Relaxed structures from a DFT study of Al(CH3CH(CH2)CH3)2I adsorbed on Al-terminated Al3Ta(110)

They can include metastable forms and reference structures, such as a clean host or a free molecule. Learned potentials proposed many of the starting structures, and made any amorphous part.

A slab (Al89C8H18ITa24), relaxed in rev-vdW-DF2 with the first 64 atoms held:
140
Lattice="13.8361 0 0 -3.2695 13.4442 0 0 0 27.5" pbc="T T F"
Al 2.39 0.84 6
Al 9.308 0.84 6
Al 0.252 2.521 6
Al 7.17 2.521 6
Al 5.032 4.201 6
Al 11.95 4.201 6
Al 2.893 5.882 6
Al 9.811 5.882 6
Al 0.755 7.562 6
Al 7.673 7.562 6
Al -1.383 9.243 6
Al 5.535 9.243 6
Al 3.397 10.923 6
Al 10.315 10.923 6
Al 1.259 12.604 6
Al 8.177 12.604 6
Al 0 0 7.36
Ta 6.918 0 7.36
Al 4.78 1.681 7.36
Ta 11.698 1.681 7.36
Ta 2.642 3.361 7.36
Al 9.56 3.361 7.36
Al 0.503 5.042 7.36
Ta 7.421 5.042 7.36
Ta -1.635 6.722 7.36
Al 5.283 6.722 7.36
Ta 3.145 8.403 7.36
Al 10.063 8.403 7.36
Al 1.007 10.083 7.36
Ta 7.925 10.083 7.36
Ta -1.131 11.764 7.36
Al 5.787 11.764 7.36
Al 2.39 0.84 8.72
Al 9.308 0.84 8.72
Al 0.252 2.521 8.72
Al 7.17 2.521 8.72
Al 5.032 4.201 8.72
Al 11.95 4.201 8.72
Al 2.893 5.882 8.72
Al 9.811 5.882 8.72
Al 0.755 7.562 8.72
Al 7.673 7.562 8.72
Al -1.383 9.243 8.72
Al 5.535 9.243 8.72
Al 3.397 10.923 8.72
Al 10.315 10.923 8.72
Al 1.259 12.604 8.72
Al 8.177 12.604 8.72
Ta 0 0 10.079
Al 6.918 0 10.079
Ta 4.78 1.681 10.079
Al 11.698 1.681 10.079
Al 2.642 3.361 10.079
Ta 9.56 3.361 10.079
Ta 0.503 5.042 10.079
Al 7.421 5.042 10.079
Al -1.635 6.722 10.079
Ta 5.283 6.722 10.079
Al 3.145 8.403 10.079
Ta 10.063 8.403 10.079
Ta 1.007 10.083 10.079
Al 7.925 10.083 10.079
Al -1.131 11.764 10.079
Ta 5.787 11.764 10.079
Al 2.388 0.842 11.41
Al 9.31 0.845 11.413
Al 0.247 2.522 11.39
Al 7.171 2.519 11.413
Al 5.03 4.2 11.41
Al 2.889 5.882 11.4
Al 9.818 5.884 11.381
Al 0.753 7.558 11.425
Al 7.671 7.564 11.408
Al -1.387 9.238 11.393
Al 5.535 9.242 11.413
Al 3.394 10.924 11.415
Al 10.312 10.925 11.406
Al 1.261 12.607 11.416
Al 8.178 12.605 11.416
Al 11.954 4.207 11.492
Ta 6.922 0 12.792
Ta 11.718 1.679 12.78
Ta 2.64 3.359 12.789
Ta 7.417 5.039 12.783
Ta 3.146 8.389 12.782
Ta 7.917 10.088 12.783
Ta -1.13 11.765 12.789
Ta 12.183 6.745 12.85
Al 4.783 1.678 13.002
Al 9.59 3.37 13.027
Al 0.48 5.034 13.013
Al 5.285 6.718 12.997
Al 10.032 8.422 12.959
Al 1.012 10.074 13.019
Al 5.785 11.765 13.009
Al -3.267 13.432 12.99
Al 9.319 0.845 14.048
Al 0.268 2.481 14.001
Al 7.176 2.517 14.048
Al 2.919 5.868 14.025
Al 9.751 5.884 13.977
Al 7.649 7.578 14.043
Al -1.394 9.293 13.997
Al 10.293 10.94 14.043
Al 2.403 0.832 14.052
Al 5.037 4.193 14.053
Al 0.81 7.57 14.136
Al 5.52 9.239 14.052
Al 3.396 10.915 14.055
Al 1.268 12.602 14.056
Al 8.176 12.622 14.053
Al 11.939 4.145 14.347
Al 12.045 6.786 15.548
H 9.79 8.809 16.008
H 9.478 3.503 16.189
H 11.486 1.991 16.293
C 12.197 4.03 16.392
H -0.552 3.851 16.508
H 9.908 6.347 16.848
I 0.61 7.217 16.9
C 11.409 2.849 16.992
H 11.999 4.905 17.043
C 10.7 7.111 16.994
C 10.052 8.505 17.044
H -1.88 9.602 17.038
C 9.927 3.191 17.149
H 8.028 7.766 17.419
H 9.354 2.328 17.524
C 11.014 9.552 17.609
H 10.564 10.558 17.598
C 8.745 8.488 17.843
H 8.264 9.48 17.847
H 9.791 4.02 17.864
H 11.157 6.875 17.974
H 13.062 2.112 18.216
C 12.008 2.408 18.332
H 11.278 9.31 18.652
H 11.457 1.551 18.753
H 8.935 8.196 18.889
H 11.968 3.23 19.066

A slab (Al89C8H18ITa24), relaxed in rev-vdW-DF2 with the first 64 atoms held:
140
Lattice="13.8361 0 0 -3.2695 13.4442 0 0 0 27.5" pbc="T T F"
Al 2.39 0.84 6
Al 9.308 0.84 6
Al 0.252 2.521 6
Al 7.17 2.521 6
Al 5.032 4.201 6
Al 11.95 4.201 6
Al 2.893 5.882 6
Al 9.811 5.882 6
Al 0.755 7.562 6
Al 7.673 7.562 6
Al -1.383 9.243 6
Al 5.535 9.243 6
Al 3.397 10.923 6
Al 10.315 10.923 6
Al 1.259 12.604 6
Al 8.177 12.604 6
Al 0 0 7.36
Ta 6.918 0 7.36
Al 4.78 1.681 7.36
Ta 11.698 1.681 7.36
Ta 2.642 3.361 7.36
Al 9.56 3.361 7.36
Al 0.503 5.042 7.36
Ta 7.421 5.042 7.36
Ta -1.635 6.722 7.36
Al 5.283 6.722 7.36
Ta 3.145 8.403 7.36
Al 10.063 8.403 7.36
Al 1.007 10.083 7.36
Ta 7.925 10.083 7.36
Ta -1.131 11.764 7.36
Al 5.787 11.764 7.36
Al 2.39 0.84 8.72
Al 9.308 0.84 8.72
Al 0.252 2.521 8.72
Al 7.17 2.521 8.72
Al 5.032 4.201 8.72
Al 11.95 4.201 8.72
Al 2.893 5.882 8.72
Al 9.811 5.882 8.72
Al 0.755 7.562 8.72
Al 7.673 7.562 8.72
Al -1.383 9.243 8.72
Al 5.535 9.243 8.72
Al 3.397 10.923 8.72
Al 10.315 10.923 8.72
Al 1.259 12.604 8.72
Al 8.177 12.604 8.72
Ta 0 0 10.079
Al 6.918 0 10.079
Ta 4.78 1.681 10.079
Al 11.698 1.681 10.079
Al 2.642 3.361 10.079
Ta 9.56 3.361 10.079
Ta 0.503 5.042 10.079
Al 7.421 5.042 10.079
Al -1.635 6.722 10.079
Ta 5.283 6.722 10.079
Al 3.145 8.403 10.079
Ta 10.063 8.403 10.079
Ta 1.007 10.083 10.079
Al 7.925 10.083 10.079
Al -1.131 11.764 10.079
Ta 5.787 11.764 10.079
Al 2.385 0.837 11.425
Al 9.311 0.84 11.409
Al 0.252 2.515 11.404
Al 7.173 2.524 11.416
Al 5.032 4.2 11.415
Al 11.949 4.2 11.41
Al 2.893 5.881 11.413
Al 9.81 5.882 11.414
Al 0.758 7.56 11.407
Al 7.677 7.565 11.412
Al -1.383 9.25 11.378
Al 5.536 9.244 11.411
Al 3.4 10.921 11.407
Al 1.255 12.599 11.39
Al 8.18 12.6 11.395
Al 10.319 10.928 11.497
Ta 6.923 0.004 12.785
Ta 11.696 1.679 12.789
Ta 2.63 3.36 12.779
Ta 7.421 5.045 12.793
Ta 12.2 6.72 12.787
Ta 3.152 8.395 12.783
Ta 7.917 10.097 12.771
Ta -1.1 11.752 12.852
Al 4.771 1.686 13.008
Al 9.558 3.365 13.001
Al 0.498 5.04 12.997
Al 5.284 6.718 13.009
Al 10.061 8.434 13.022
Al 1.037 10.056 12.956
Al 5.78 11.764 12.994
Al 10.558 13.407 13.043
Al 9.3 0.852 14.049
Al 0.234 2.539 14.027
Al 0.775 7.542 14.042
Al 7.675 7.573 14.044
Al -1.368 9.192 13.972
Al 5.55 9.244 14.043
Al 3.423 10.905 14.046
Al 1.331 12.611 13.989
Al 8.133 12.607 14.016
Al 2.386 0.901 14.135
Al 7.166 2.529 14.056
Al 5.023 4.196 14.056
Al 11.942 4.202 14.052
Al 2.893 5.866 14.051
Al 9.807 5.887 14.051
Al 10.233 10.881 14.365
Al -0.894 11.615 15.527
H 1.467 9.759 16.03
H 8.388 12.219 16.272
H 7.719 9.803 16.36
C 10.195 10.995 16.417
H 10.409 9.995 16.838
H -2.834 11.648 16.81
I 2.381 0.634 16.901
H -0.997 9.454 16.86
C -0.376 10.363 16.997
C 8.877 11.529 17.015
C 1.107 9.955 17.062
H 1.874 12.014 17.087
C 7.89 10.394 17.273
H 0.71 7.833 17.411
H 3.04 10.791 17.645
H 6.917 10.777 17.622
C 1.975 11.071 17.649
H 2.354 8.346 17.868
C 1.297 8.655 17.852
H 8.29 9.716 18.046
H -0.696 10.791 17.965
H 9.764 13.23 18.06
C 9.104 12.374 18.27
H 1.683 11.279 18.692
H 8.153 12.763 18.667
H 0.961 8.783 18.894
H 9.579 11.766 19.058

A slab (Al89C8H18ITa24), relaxed in rev-vdW-DF2 with the first 64 atoms held:
140
Lattice="13.8361 0 0 -3.2695 13.4442 0 0 0 27.5" pbc="T T F"
Al 2.39 0.84 6
Al 9.308 0.84 6
Al 0.252 2.521 6
Al 7.17 2.521 6
Al 5.032 4.201 6
Al 11.95 4.201 6
Al 2.893 5.882 6
Al 9.811 5.882 6
Al 0.755 7.562 6
Al 7.673 7.562 6
Al -1.383 9.243 6
Al 5.535 9.243 6
Al 3.397 10.923 6
Al 10.315 10.923 6
Al 1.259 12.604 6
Al 8.177 12.604 6
Al 0 0 7.36
Ta 6.918 0 7.36
Al 4.78 1.681 7.36
Ta 11.698 1.681 7.36
Ta 2.642 3.361 7.36
Al 9.56 3.361 7.36
Al 0.503 5.042 7.36
Ta 7.421 5.042 7.36
Ta -1.635 6.722 7.36
Al 5.283 6.722 7.36
Ta 3.145 8.403 7.36
Al 10.063 8.403 7.36
Al 1.007 10.083 7.36
Ta 7.925 10.083 7.36
Ta -1.131 11.764 7.36
Al 5.787 11.764 7.36
Al 2.39 0.84 8.72
Al 9.308 0.84 8.72
Al 0.252 2.521 8.72
Al 7.17 2.521 8.72
Al 5.032 4.201 8.72
Al 11.95 4.201 8.72
Al 2.893 5.882 8.72
Al 9.811 5.882 8.72
Al 0.755 7.562 8.72
Al 7.673 7.562 8.72
Al -1.383 9.243 8.72
Al 5.535 9.243 8.72
Al 3.397 10.923 8.72
Al 10.315 10.923 8.72
Al 1.259 12.604 8.72
Al 8.177 12.604 8.72
Ta 0 0 10.079
Al 6.918 0 10.079
Ta 4.78 1.681 10.079
Al 11.698 1.681 10.079
Al 2.642 3.361 10.079
Ta 9.56 3.361 10.079
Ta 0.503 5.042 10.079
Al 7.421 5.042 10.079
Al -1.635 6.722 10.079
Ta 5.283 6.722 10.079
Al 3.145 8.403 10.079
Ta 10.063 8.403 10.079
Ta 1.007 10.083 10.079
Al 7.925 10.083 10.079
Al -1.131 11.764 10.079
Ta 5.787 11.764 10.079
Al 9.307 0.842 11.412
Al 0.258 2.525 11.403
Al 7.166 2.517 11.408
Al 5.029 4.195 11.387
Al 11.949 4.2 11.398
Al 2.889 5.877 11.406
Al 9.814 5.881 11.414
Al 0.751 7.56 11.415
Al 7.676 7.566 11.414
Al -1.383 9.242 11.412
Al 5.538 9.248 11.416
Al 3.395 10.925 11.411
Al 10.316 10.927 11.409
Al 1.252 12.602 11.392
Al 8.181 12.604 11.411
Al 2.391 0.844 11.494
Ta 11.701 1.695 12.769
Ta 7.423 5.039 12.785
Ta 12.196 6.722 12.783
Ta 3.149 8.405 12.791
Ta 7.932 10.09 12.791
Ta -1.114 11.753 12.772
Ta 3.647 13.441 12.789
Ta 2.632 3.369 12.869
Al 0.034 0.019 13.029
Al 4.746 1.638 13.023
Al 9.555 3.358 13.002
Al 0.472 5.038 12.957
Al 5.297 6.737 13.006
Al 10.064 8.405 13.004
Al 1.005 10.059 12.994
Al 5.795 11.771 13.004
Al 7.186 2.504 14.034
Al 5.081 4.217 13.995
Al 11.918 4.219 14.046
Al 2.891 5.939 14.022
Al -1.383 9.254 14.048
Al 10.324 10.928 14.039
Al 1.274 12.552 14.003
Al 8.183 12.62 14.042
Al 9.325 0.844 14.053
Al 0.181 2.515 14.077
Al 9.803 5.888 14.056
Al 0.732 7.561 14.062
Al 7.677 7.568 14.056
Al 5.547 9.249 14.056
Al 3.411 10.916 14.05
Al 2.369 0.74 14.365
Al 2.497 3.422 15.546
H 5.263 4.54 16.236
H -1.194 11.929 16.226
H 10.481 13.24 16.167
C 2.546 0.59 16.412
H 5.308 2.046 16.526
H 3.637 0.552 16.595
I -0.085 3.52 16.755
H 2.179 1.424 17.041
C -1.373 12.745 16.954
C -2.885 12.908 17.109
C 3.415 3.981 17.227
C 4.942 4.093 17.217
C 5.619 2.728 17.334
H 6.716 2.82 17.297
H 2.969 4.978 17.421
H 10.475 11.963 17.416
H 0.15 0.225 17.872
H 3.087 3.343 18.067
H 6.559 5.159 18.233
H 5.023 6.061 18.158
H 0.344 12.146 18.166
H 5.352 2.251 18.291
C 5.464 5.061 18.283
C -0.737 12.322 18.283
H -1.193 11.395 18.666
H -0.871 13.106 19.046
H 5.197 4.697 19.289

A slab (Al89C8H18ITa24), relaxed in rev-vdW-DF2 with the first 64 atoms held:
140
Lattice="13.8361 0 0 -3.2695 13.4442 0 0 0 27.5" pbc="T T F"
Al 2.39 0.84 6
Al 9.308 0.84 6
Al 0.252 2.521 6
Al 7.17 2.521 6
Al 5.032 4.201 6
Al 11.95 4.201 6
Al 2.893 5.882 6
Al 9.811 5.882 6
Al 0.755 7.562 6
Al 7.673 7.562 6
Al -1.383 9.243 6
Al 5.535 9.243 6
Al 3.397 10.923 6
Al 10.315 10.923 6
Al 1.259 12.604 6
Al 8.177 12.604 6
Al 0 0 7.36
Ta 6.918 0 7.36
Al 4.78 1.681 7.36
Ta 11.698 1.681 7.36
Ta 2.642 3.361 7.36
Al 9.56 3.361 7.36
Al 0.503 5.042 7.36
Ta 7.421 5.042 7.36
Ta -1.635 6.722 7.36
Al 5.283 6.722 7.36
Ta 3.145 8.403 7.36
Al 10.063 8.403 7.36
Al 1.007 10.083 7.36
Ta 7.925 10.083 7.36
Ta -1.131 11.764 7.36
Al 5.787 11.764 7.36
Al 2.39 0.84 8.72
Al 9.308 0.84 8.72
Al 0.252 2.521 8.72
Al 7.17 2.521 8.72
Al 5.032 4.201 8.72
Al 11.95 4.201 8.72
Al 2.893 5.882 8.72
Al 9.811 5.882 8.72
Al 0.755 7.562 8.72
Al 7.673 7.562 8.72
Al -1.383 9.243 8.72
Al 5.535 9.243 8.72
Al 3.397 10.923 8.72
Al 10.315 10.923 8.72
Al 1.259 12.604 8.72
Al 8.177 12.604 8.72
Ta 0 0 10.079
Al 6.918 0 10.079
Ta 4.78 1.681 10.079
Al 11.698 1.681 10.079
Al 2.642 3.361 10.079
Ta 9.56 3.361 10.079
Ta 0.503 5.042 10.079
Al 7.421 5.042 10.079
Al -1.635 6.722 10.079
Ta 5.283 6.722 10.079
Al 3.145 8.403 10.079
Ta 10.063 8.403 10.079
Ta 1.007 10.083 10.079
Al 7.925 10.083 10.079
Al -1.131 11.764 10.079
Ta 5.787 11.764 10.079
Al 2.391 0.837 11.411
Al 9.309 0.846 11.428
Al 0.247 2.518 11.376
Al 7.171 2.52 11.398
Al 5.033 4.201 11.412
Al 11.948 4.198 11.444
Al 2.893 5.885 11.417
Al 9.815 5.882 11.399
Al 0.753 7.559 11.417
Al 7.673 7.563 11.412
Al -1.385 9.243 11.414
Al 5.534 9.243 11.416
Al 3.401 10.925 11.416
Al 10.316 10.922 11.414
Al 1.259 12.605 11.414
Al 8.177 12.609 11.397
Ta 6.922 0.017 12.781
Ta 11.71 1.679 12.835
Ta 2.646 3.362 12.786
Ta 7.419 5.044 12.787
Ta 12.188 6.72 12.791
Ta 3.143 8.405 12.794
Ta 7.924 10.085 12.794
Ta -1.126 11.758 12.788
Al 4.776 1.682 13.001
Al 9.559 3.358 12.995
Al 0.486 5.034 13.017
Al 5.279 6.724 13.003
Al 10.06 8.409 13
Al 1.01 10.084 13.011
Al 5.79 11.779 13.03
Al -3.256 13.422 12.968
Al 2.412 0.818 14.05
Al 0.313 2.498 13.959
Al 7.147 2.53 14.03
Al 9.794 5.902 14.018
Al 8.197 12.591 14.015
Al 9.29 0.839 14.139
Al 5.029 4.21 14.055
Al 2.89 5.885 14.056
Al 0.75 7.556 14.058
Al 7.663 7.566 14.05
Al -1.382 9.23 14.052
Al 5.528 9.248 14.055
Al 3.401 10.937 14.055
Al 10.328 10.916 14.054
Al 1.277 12.609 14.052
Al 11.931 4.237 14.188
Al 11.78 1.999 15.647
H 12.63 4.945 16.043
H 13.509 0.181 16.22
C 12.226 3.987 16.454
H 9.514 4.728 16.595
C 12.743 0.699 16.836
I 9.202 1.518 16.835
H -0.668 3.524 16.811
H 10.509 6.203 16.837
H 8.699 13.378 17.04
H 1.025 2.469 17.208
C 10.178 5.256 17.3
H 1.619 0.838 17.566
C 11.385 4.401 17.684
C 0.977 1.651 17.946
C 13.39 1.131 18.167
H 11.006 3.486 18.171
H 9.577 5.514 18.186
H -1.175 6.072 18.26
H 12.789 1.944 18.62
C 12.265 5.141 18.698
H 10.714 12.568 18.762
H 1.422 2.021 18.883
H -0.714 4.525 19.01
C 10.141 13.417 19.172
H 9.122 13.063 19.387
H 11.692 5.409 19.6
H 0.043 0.271 20.123
